Relaxed surfaces of MoN2Zr2B (Cmcm)

Miller indices refer to the conventional cell with roughly a = 3.2 Å, b = 27.2 Å, c = 3.2 Å. A slab's termination, or an adsorbate's site, needn't be the most stable one. Unless it was free, the lattice is the bulk crystal's, which may come from another functional.

A (010) slab (2 B, 2 Mo, 4 N and 4 Zr atoms), relaxed in RPBE:
12
Lattice="3.2071 0 0 0 3.2257 0 0 0 26.3433" pbc="T T F"
N 2.405 1.613 7.547
Zr 0.802 0 7.692
N 0.802 0 9.798
Zr 2.405 1.613 9.965
Mo 0.802 0 11.953
B 2.405 1.613 12.667
B 0.802 1.613 13.676
Mo 2.405 0 14.39
Zr 0.802 1.613 16.379
N 2.405 0 16.545
Zr 2.405 0 18.651
N 0.802 1.613 18.796

A (010) slab with H added as an adsorbate (8 B, 1 H, 8 Mo, 16 N and 16 Zr atoms), relaxed in RPBE with the first 24 atoms held:
49
Lattice="0 6.4514 0 -6.4141 -3.2257 0 0 0 26.3433" pbc="T T F"
N -4.009 -1.613 6.297
N -4.009 1.613 6.297
N -0.802 1.613 6.297
N -0.802 4.839 6.297
Zr -5.612 0 6.442
Zr -2.405 0 6.442
Zr -5.612 3.226 6.442
Zr -2.405 3.226 6.442
N -5.612 0 8.548
N -2.405 0 8.548
N -5.612 3.226 8.548
N -2.405 3.226 8.548
Zr -4.009 -1.613 8.715
Zr -4.009 1.613 8.715
Zr -0.802 1.613 8.715
Zr -0.802 4.839 8.715
Mo -5.612 0 10.703
Mo -2.405 0 10.703
Mo -5.612 3.226 10.703
Mo -2.405 3.226 10.703
B -4.009 -1.613 11.417
B -4.009 1.613 11.417
B -0.802 1.613 11.417
B -0.802 4.839 11.417
B -5.613 -1.613 12.431
B -5.613 1.613 12.431
B -2.404 1.613 12.431
B -2.404 4.839 12.431
Mo -4.009 0 13.137
Mo -0.798 0 13.138
Mo -4.009 3.226 13.112
Mo -0.806 3.226 13.138
Zr -5.595 -1.629 15.132
Zr -5.595 1.629 15.132
Zr -2.423 1.629 15.132
Zr -2.423 4.823 15.132
N -4.009 0 15.305
N -0.803 0 15.299
N -4.009 3.226 15.291
N -0.801 3.226 15.3
Zr -4.009 0 17.417
Zr -0.8 0 17.397
Zr -0.803 3.226 17.397
N -5.619 -1.603 17.506
N -5.619 1.603 17.504
N -2.399 1.602 17.504
N -2.399 4.849 17.505
Zr -4.009 3.226 17.634
H -4.007 3.224 19.588

A (010) slab with H added as an adsorbate (8 B, 1 H, 8 Mo, 16 N and 16 Zr atoms), relaxed in RPBE with the first 24 atoms held:
49
Lattice="0 6.4514 0 -6.4141 -3.2257 0 0 0 26.3433" pbc="T T F"
N -4.009 -1.613 6.297
N -4.009 1.613 6.297
N -0.802 1.613 6.297
N -0.802 4.839 6.297
Zr -5.612 0 6.442
Zr -2.405 0 6.442
Zr -5.612 3.226 6.442
Zr -2.405 3.226 6.442
N -5.612 0 8.548
N -2.405 0 8.548
N -5.612 3.226 8.548
N -2.405 3.226 8.548
Zr -4.009 -1.613 8.715
Zr -4.009 1.613 8.715
Zr -0.802 1.613 8.715
Zr -0.802 4.839 8.715
Mo -5.612 0 10.703
Mo -2.405 0 10.703
Mo -5.612 3.226 10.703
Mo -2.405 3.226 10.703
B -4.009 -1.613 11.417
B -4.009 1.613 11.417
B -0.802 1.613 11.417
B -0.802 4.839 11.417
B -5.612 -1.613 12.427
B -5.612 1.613 12.427
B -2.405 1.613 12.435
B -2.405 4.839 12.435
Mo -4.005 0 13.131
Mo -0.792 0 13.129
Mo -4.018 3.226 13.129
Mo -0.806 3.226 13.131
Zr -5.612 -1.622 15.122
Zr -5.612 1.622 15.122
Zr -2.405 1.613 15.133
Zr -2.405 4.839 15.133
N -4.002 0 15.284
N -0.812 0 15.343
N -3.998 3.226 15.343
N -0.808 3.226 15.284
N -5.612 -1.536 17.387
Zr -3.998 0 17.381
N -5.612 1.536 17.387
Zr -0.813 3.226 17.381
Zr -0.719 0 17.538
Zr -4.092 3.226 17.538
N -2.405 1.613 17.569
N -2.405 4.839 17.569
H -5.612 3.226 19.165
